Crystal record: Ca4Pd4ZnAg (C2/m)

Ca4Pd4ZnAg was built from Ca2Pd2Zn (Immm; itself a constructed crystal) by replacing 50% of the Zn by Ag in an ordered pattern.

Method
r2SCAN: meta-GGA DFT, gave the structure
HSE06: hybrid DFT, relaxed for itself
PBEsol: plane-wave DFT, relaxed for itself

Computing times, on virtual CPUs of a shared Intel Xeon server
Method | k-points | One run
r2SCAN | 7×7×5 | 3.3 min on 2 CPUs
PBEsol | 7×7×5 | 3.2 min on 1 CPU
r2SCAN+D3(BJ) | 7×7×5 | 2.9 min on 2 CPUs
HSE06 | 7×7×5 | 4.2 min on 16 CPUs
One run is the wall time to compute the 10-atom cell from scratch, at fixed geometry with those k-points, plus any analysis of its bands, orbitals and charges, which differs between methods.

HSE06 tends to make a metal's bands too wide and its moments too large, so a GGA is often nearer to measurement. The density of states is a broadened average over interpolated bands, and can be 20% or more from the value at the Fermi level itself.

Properties
Property | Method and value
Formation energy (eV/atom) | r2SCAN gives −0.664, HSE06 gives −0.728, PBEsol gives −0.623
Volume per atom (Å³) | r2SCAN gives 21.49, HSE06 gives 22.03, PBEsol gives 20.95
Bulk modulus (GPa) | PBEsol gives 72
Density of states within 0.4 eV of E_F (states/eV per atom) | r2SCAN gives 0.36, HSE06 gives 0.31, PBEsol gives 0.38
Shear modulus (GPa) | PBEsol gives 29
Debye temperature from elasticity (K) | PBEsol gives 264

It has no band gap in r2SCAN. It has none in HSE06 either.

Stability
At 0 K, r2SCAN finds no imaginary vibration at the zone centre. Its r2SCAN energy of mixing from Ca2Pd2Zn and Ca2Pd2Ag in the Immm structure is −5 meV/atom.

Structure
The crystal is monoclinic (C2/m). Its primitive cell in POSCAR format:
Ca4Pd4ZnAg
1.0
-2.1893 2.8636 -4.2894
2.1893 -2.8636 -4.2894
-4.374 -5.7235 0
Ca Ag Zn Pd
4 1 1 4
Direct
0.7046 0.6956 0.9984
0.1956 0.2046 0.5016
0.3044 0.2954 0.9984
0.7954 0.8044 0.5016
0.75 0.25 0.75
0.25 0.75 0.25
0.1445 0.8555 0.8825
0.6167 0.3833 0.3563
0.3555 0.6445 0.6175
0.8833 0.1167 0.1437